Relaxed crystal structures

Sr2FeOsO6 (P-1), relaxed in PBE+U:
{"group": "P-1", "cell": {"a": 5.622, "b": 5.651, "c": 9.838, "alpha": 88.98, "beta": 75.23, "gamma": 60.98}, "sites": [["Sr", "2i", 0.2471, 0.3792, 0.1087], ["Sr", "2i", 0.4069, 0.8071, 0.3567], ["Fe", "1a", 0, 0, 0], ["Fe", "1g", 0, 0.5, 0.5], ["Os", "2i", 0.2175, 0.8742, 0.7288], ["O", "2i", 0.1358, 0.1356, 0.5935], ["O", "2i", 0.1845, 0.6267, 0.6112], ["O", "2i", 0.1872, 0.9544, 0.1589], ["O", "2i", 0.2324, 0.1319, 0.8609], ["O", "2i", 0.2822, 0.6279, 0.8836], ["O", "2i", 0.3693, 0.304, 0.3462]]}
